Relaxed structures: F-43m AlAs(110) on Fd-3m ZnGa2O4(110)

2 cells of AlAs(110) on 1 of ZnGa2O4(110), with [001] along [1-10]; the film is strained by +3.8% and +3.8% in the plane and −1.9% along its normal. The learned potential PET-MAD placed the film on the substrate, for up to three pairs of terminations. DFT then relaxed up to 6 Å on each side of the interface, with the rest of the substrate held and the rest of the film rigid, and the same atoms of each slab alone.

The strained slab of F-43m AlAs(110) alone (18 Al and 18 As atoms), relaxed in r2SCAN+rVV10:
36
Lattice="5.8848 0 0 0 8.3223 0 0 0 30.24" pbc="T T F"
As 0.535 3.373 7.11
As 0.534 7.535 7.111
Al 1.676 1.296 7.754
Al 1.674 5.458 7.754
Al 5.044 3.375 9.149
Al 5.045 7.535 9.15
As 3.621 1.293 9.226
As 3.619 5.455 9.225
Al 2.083 1.298 11.201
As 0.636 3.379 11.176
Al 2.083 5.46 11.201
As 0.636 7.541 11.177
As 3.601 1.296 13.152
Al 5.034 3.377 13.152
As 3.601 5.458 13.152
Al 5.034 7.538 13.152
Al 2.092 1.297 15.118
As 0.659 3.377 15.118
Al 2.092 5.458 15.118
As 0.659 7.538 15.118
As 3.601 1.296 17.084
Al 5.034 3.377 17.084
As 3.601 5.458 17.084
Al 5.034 7.538 17.084
Al 2.082 1.299 19.036
Al 2.082 5.46 19.036
As 0.635 3.38 19.059
As 0.635 7.541 19.059
As 3.616 1.294 21.015
As 3.616 5.455 21.015
Al 5.043 3.374 21.087
Al 5.043 7.535 21.087
Al 1.67 1.296 22.486
Al 1.67 5.457 22.486
As 0.528 3.373 23.13
As 0.528 7.534 23.13
